Relaxed structures from a DFT study of the L12 Al3Sc(111) / 11.5 N atoms per nm² / L12 Al3Sc(111) junction

They can include metastable forms and reference structures, such as a clean host or a free molecule. Learned potentials proposed many of the starting structures, and made any amorphous part.

One of the parted halves (53 Al, 10 N and 18 Sc atoms), relaxed in r2SCAN with the first 24 atoms held:
81
Lattice="10.0101 0 0 -5.005 8.669 0 0 0 35" pbc="T T F"
Al 1.668 0 6.5
Sc 6.673 0 6.5
Al -0.834 1.445 6.5
Al 4.171 1.445 6.5
Sc 1.668 2.89 6.5
Al 6.673 2.89 6.5
Al -0.834 4.335 6.5
Al 4.171 4.335 6.5
Sc -3.337 5.779 6.5
Al 1.668 5.779 6.5
Al -0.834 7.224 6.5
Al 4.171 7.224 6.5
Sc 3.337 0 8.859
Al 8.342 0 8.859
Al 0.834 1.445 8.859
Al 5.839 1.445 8.859
Sc -1.668 2.89 8.859
Al 3.337 2.89 8.859
Al 0.834 4.335 8.859
Al 5.839 4.335 8.859
Al -1.668 5.779 8.859
Sc 3.337 5.779 8.859
Al -4.171 7.224 8.859
Al 0.834 7.224 8.859
Al 5.006 0.004 11.21
Al 2.518 1.432 11.242
Al 7.518 1.462 11.22
Al 0.011 2.889 11.217
Al -2.482 4.314 11.23
Al 2.513 4.34 11.237
Al 5.011 5.776 11.213
Al -2.495 7.233 11.225
Al 2.519 7.207 11.229
Sc 5.011 2.888 11.256
Sc 0.009 5.778 11.263
Sc -4.998 8.667 11.267
Sc 6.681 0.008 13.544
Al -0.858 7.268 13.546
Al 4.166 1.417 13.638
Al -0.85 1.492 13.566
Sc 1.686 2.882 13.613
Al -0.845 4.312 13.614
Al 4.161 4.364 13.569
Sc -3.326 5.768 13.566
Al 4.141 7.186 13.607
Al 1.602 0.01 13.718
Al 6.624 2.898 13.694
Al 1.613 5.792 13.71
Al 5.806 7.07 15.833
Al 5.831 1.404 15.883
Al 0.842 4.296 15.885
Al -1.615 5.681 15.891
Al 3.355 8.597 15.874
Al 3.362 2.748 15.967
Al 0.937 7.357 15.995
Al 0.911 1.542 16.112
Sc 8.36 2.801 16.17
Al 5.984 4.313 16.155
Sc 3.311 5.626 16.185
Sc -1.744 8.521 16.181
N -0.592 6.88 16.942
N 9.348 1.057 17.036
N 4.405 3.907 17.054
N 2.419 7.575 17.236
N -2.474 4.601 17.26
N 2.358 1.732 17.404
N -3.414 7.566 17.474
N 1.592 4.82 17.569
Sc -0.501 4.795 18.334
Sc 4.513 7.618 18.255
Al 6.884 0.38 18.477
Sc 4.376 2.011 18.453
Al -3.163 5.922 18.492
Al 2.012 0.238 18.73
Al 1.845 3.252 18.686
Al 2.013 6.319 18.673
Al 4.279 4.803 18.846
Al -0.6 7.585 18.801
Al -0.572 1.492 18.992
N 0.094 3.123 19.216
N 3.455 3.329 19.576

One of the parted halves (37 Al and 12 Sc atoms), relaxed in r2SCAN with the first 24 atoms held:
49
Lattice="10.0101 0 0 -5.005 8.669 0 0 0 35" pbc="T T F"
Al 1.933 0.32 25.699
Al 6.938 0.32 25.699
Al -0.569 1.765 25.699
Sc 4.436 1.765 25.699
Al 1.933 3.21 25.699
Al 6.938 3.21 25.699
Sc -0.569 4.654 25.699
Al 4.436 4.654 25.699
Al -3.072 6.099 25.699
Al 1.933 6.099 25.699
Al -0.569 7.544 25.699
Sc 4.436 7.544 25.699
Al 3.602 0.32 28.059
Al 8.607 0.32 28.059
Sc 1.099 1.765 28.059
Al 6.104 1.765 28.059
Al -1.403 3.21 28.059
Al 3.602 3.21 28.059
Al 1.099 4.654 28.059
Sc 6.104 4.654 28.059
Al -1.403 6.099 28.059
Al 3.602 6.099 28.059
Al -3.906 7.544 28.059
Sc 1.099 7.544 28.059
Al 7.777 1.764 19.385
Al 3.521 0.308 20.859
Sc 1.013 1.765 20.938
Al 3.521 3.222 20.859
Sc 6.147 4.581 20.938
Al 1.15 4.717 20.861
Al 3.631 6.023 20.86
Al -1.374 6.176 20.861
Al -3.855 7.481 20.861
Sc 1.142 7.619 20.938
Al 8.772 0.032 20.977
Al 5.776 1.765 20.975
Al -1.239 3.497 20.977
Sc 7.771 1.764 23.24
Al 0.271 0.299 23.313
Al 5.247 0.326 23.313
Al 2.777 1.765 23.277
Al 0.27 3.23 23.313
Al 5.247 3.203 23.313
Al -2.225 4.67 23.316
Al 0.256 6.088 23.273
Al 5.262 6.111 23.273
Al 2.78 7.528 23.316
Sc 2.766 4.653 23.394
Sc -2.238 7.545 23.394

One of the parted halves (54 Al, 10 N and 18 Sc atoms), relaxed in r2SCAN with the first 24 atoms held:
82
Lattice="10.0101 0 0 -5.005 8.669 0 0 0 35" pbc="T T F"
Al 1.668 0 6.5
Sc 6.673 0 6.5
Al -0.834 1.445 6.5
Al 4.171 1.445 6.5
Sc 1.668 2.89 6.5
Al 6.673 2.89 6.5
Al -0.834 4.335 6.5
Al 4.171 4.335 6.5
Sc -3.337 5.779 6.5
Al 1.668 5.779 6.5
Al -0.834 7.224 6.5
Al 4.171 7.224 6.5
Sc 3.337 0 8.859
Al 8.342 0 8.859
Al 0.834 1.445 8.859
Al 5.839 1.445 8.859
Sc -1.668 2.89 8.859
Al 3.337 2.89 8.859
Al 0.834 4.335 8.859
Al 5.839 4.335 8.859
Al -1.668 5.779 8.859
Sc 3.337 5.779 8.859
Al -4.171 7.224 8.859
Al 0.834 7.224 8.859
Al 5.014 0.002 11.21
Al 2.515 1.435 11.229
Al 7.516 1.459 11.225
Al 0.009 2.892 11.211
Al -2.488 4.325 11.229
Al 2.512 4.347 11.23
Al 5.011 5.781 11.215
Al -2.494 7.236 11.228
Al 2.52 7.21 11.232
Sc 0.006 0 11.271
Sc 5.01 2.891 11.264
Sc 0.008 5.783 11.27
Sc 6.678 0.004 13.563
Al 4.139 1.412 13.607
Al -0.855 1.486 13.564
Sc 1.67 2.89 13.573
Al -0.85 4.292 13.593
Al 4.143 4.377 13.577
Sc -3.328 5.783 13.572
Al 4.141 7.181 13.614
Al -0.848 7.265 13.575
Al 1.596 0.008 13.731
Al 6.607 2.907 13.704
Al 1.619 5.792 13.738
Al 5.802 1.356 15.839
Al 3.362 2.748 15.876
Al 0.839 4.246 15.883
Al -1.589 5.625 15.858
Al 5.808 7.135 15.878
Al 3.371 8.543 15.882
Al 5.915 4.404 16.033
Al 0.905 7.324 16.049
Al 0.918 1.514 16.055
Sc 8.295 2.758 16.184
Sc -1.705 8.496 16.205
Sc 3.315 5.622 16.315
N 9.38 1.045 17.003
N 4.397 3.864 17.011
N -0.615 6.748 17.04
N -2.592 4.66 17.233
N 2.43 1.674 17.27
N 2.376 7.581 17.288
N 6.584 1.943 17.485
N 1.627 4.756 17.578
N -3.466 7.608 17.622
Sc 4.52 1.854 18.267
Sc -0.4 4.789 18.334
Sc 4.518 7.786 18.321
Al 6.947 0.391 18.51
Al -2.73 6.142 18.494
Al 1.92 3.094 18.563
Al 7.041 3.373 18.701
Al 2.04 6.255 18.714
Al 2.099 0.371 18.806
Al -0.566 1.88 18.829
Al -0.409 7.615 18.851
Al 4.389 4.37 18.967
N 3.824 6.056 19.083

One of the parted halves (36 Al and 12 Sc atoms), relaxed in r2SCAN with the first 24 atoms held:
48
Lattice="10.0101 0 0 -5.005 8.669 0 0 0 35" pbc="T T F"
Al 1.933 0.32 25.699
Al 6.938 0.32 25.699
Al -0.569 1.765 25.699
Sc 4.436 1.765 25.699
Al 1.933 3.21 25.699
Al 6.938 3.21 25.699
Sc -0.569 4.654 25.699
Al 4.436 4.654 25.699
Al -3.072 6.099 25.699
Al 1.933 6.099 25.699
Al -0.569 7.544 25.699
Sc 4.436 7.544 25.699
Al 3.602 0.32 28.059
Al 8.607 0.32 28.059
Sc 1.099 1.765 28.059
Al 6.104 1.765 28.059
Al -1.403 3.21 28.059
Al 3.602 3.21 28.059
Al 1.099 4.654 28.059
Sc 6.104 4.654 28.059
Al -1.403 6.099 28.059
Al 3.602 6.099 28.059
Al -3.906 7.544 28.059
Sc 1.099 7.544 28.059
Al 3.615 0.346 20.86
Al 8.62 0.294 20.86
Al 6.072 1.765 20.862
Al -1.39 3.235 20.86
Al 3.615 3.184 20.86
Al 1.067 4.654 20.861
Al -1.39 6.073 20.86
Al 3.615 6.125 20.86
Al -3.938 7.544 20.861
Sc 1.098 1.765 21.003
Sc 6.103 4.654 21.003
Sc 1.098 7.544 21.003
Al 0.247 0.292 23.298
Al 5.253 0.348 23.298
Al 2.797 1.765 23.302
Sc 7.771 1.765 23.346
Al 0.247 3.238 23.298
Al 5.252 3.181 23.298
Al -2.208 4.654 23.302
Sc 2.766 4.654 23.345
Al 0.247 6.071 23.298
Al 5.253 6.128 23.298
Sc -2.239 7.544 23.346
Al 2.797 7.544 23.302

One of the parted halves (54 Al, 9 N and 18 Sc atoms), relaxed in r2SCAN with the first 24 atoms held:
81
Lattice="10.0101 0 0 -5.005 8.669 0 0 0 35" pbc="T T F"
Al 1.668 0 6.5
Sc 6.673 0 6.5
Al -0.834 1.445 6.5
Al 4.171 1.445 6.5
Sc 1.668 2.89 6.5
Al 6.673 2.89 6.5
Al -0.834 4.335 6.5
Al 4.171 4.335 6.5
Sc -3.337 5.779 6.5
Al 1.668 5.779 6.5
Al -0.834 7.224 6.5
Al 4.171 7.224 6.5
Sc 3.337 0 8.859
Al 8.342 0 8.859
Al 0.834 1.445 8.859
Al 5.839 1.445 8.859
Sc -1.668 2.89 8.859
Al 3.337 2.89 8.859
Al 0.834 4.335 8.859
Al 5.839 4.335 8.859
Al -1.668 5.779 8.859
Sc 3.337 5.779 8.859
Al -4.171 7.224 8.859
Al 0.834 7.224 8.859
Al 5.015 0.002 11.212
Al 2.52 1.43 11.234
Al 7.518 1.457 11.229
Al 0.01 2.891 11.212
Al -2.485 4.32 11.234
Al 2.513 4.347 11.229
Al 5.015 5.781 11.212
Al -2.492 7.236 11.229
Al 2.52 7.209 11.234
Sc 0.007 0.001 11.266
Sc 5.012 2.89 11.266
Sc 0.007 5.78 11.266
Sc 6.683 0.001 13.573
Al 4.15 1.406 13.608
Al -0.851 1.488 13.564
Sc 1.678 2.89 13.573
Al -0.855 4.296 13.608
Al 4.154 4.378 13.564
Sc -3.327 5.78 13.573
Al 4.15 7.186 13.608
Al -0.851 7.267 13.564
Al 1.611 0.013 13.715
Al 6.616 2.903 13.715
Al 1.611 5.792 13.715
Al 5.825 1.351 15.871
Al 3.374 2.759 15.874
Al 0.82 4.241 15.871
Al -1.631 5.649 15.874
Al 5.825 7.13 15.871
Al 3.374 8.538 15.873
Al 0.933 1.525 16.063
Al 5.938 4.415 16.064
Al 0.933 7.304 16.063
Sc 8.312 2.737 16.195
Sc 3.307 5.627 16.195
Sc -1.698 8.516 16.195
N 9.409 0.99 17.006
N 4.404 3.88 17.006
N -0.601 6.769 17.006
N 2.441 1.746 17.272
N -2.564 4.636 17.272
N 2.441 7.526 17.272
N 6.601 1.903 17.537
N 1.596 4.792 17.537
N -3.409 7.682 17.538
Sc 4.538 1.957 18.287
Sc -0.467 4.847 18.286
Sc 4.538 7.737 18.287
Al 6.95 0.303 18.558
Al 1.945 3.192 18.56
Al -3.06 6.083 18.559
Al 2.083 0.428 18.754
Al -0.523 1.836 18.828
Al 7.087 3.319 18.753
Al 4.483 4.725 18.827
Al 2.082 6.207 18.754
Al -0.522 7.615 18.828

One of the parted halves (36 Al, 1 N and 12 Sc atoms), relaxed in r2SCAN with the first 24 atoms held:
49
Lattice="10.0101 0 0 -5.005 8.669 0 0 0 35" pbc="T T F"
Al 1.933 0.32 25.699
Al 6.938 0.32 25.699
Al -0.569 1.765 25.699
Sc 4.436 1.765 25.699
Al 1.933 3.21 25.699
Al 6.938 3.21 25.699
Sc -0.569 4.654 25.699
Al 4.436 4.654 25.699
Al -3.072 6.099 25.699
Al 1.933 6.099 25.699
Al -0.569 7.544 25.699
Sc 4.436 7.544 25.699
Al 3.602 0.32 28.059
Al 8.607 0.32 28.059
Sc 1.099 1.765 28.059
Al 6.104 1.765 28.059
Al -1.403 3.21 28.059
Al 3.602 3.21 28.059
Al 1.099 4.654 28.059
Sc 6.104 4.654 28.059
Al -1.403 6.099 28.059
Al 3.602 6.099 28.059
Al -3.906 7.544 28.059
Sc 1.099 7.544 28.059
N 0.186 3.343 20.038
Al -1.515 3.331 20.689
Al 1.046 4.811 20.693
Al 6.113 1.787 20.818
Al 3.574 6.1 20.816
Al -1.46 6.199 20.803
Al 3.651 0.366 20.852
Sc 1.068 1.819 20.891
Al -3.973 7.524 20.852
Al 8.605 0.19 20.952
Al 3.712 3.147 20.95
Sc 6.095 4.681 21.018
Sc 1.078 7.565 21.017
Al 0.253 0.294 23.295
Al 5.257 0.359 23.302
Al 2.791 1.761 23.3
Sc 7.788 1.768 23.314
Al 5.275 3.187 23.309
Sc 2.754 4.64 23.314
Al -2.197 4.663 23.285
Al 0.235 6.064 23.28
Al 5.24 6.13 23.3
Al 2.78 7.526 23.314
Sc -2.245 7.553 23.348
Al 0.271 3.196 23.383
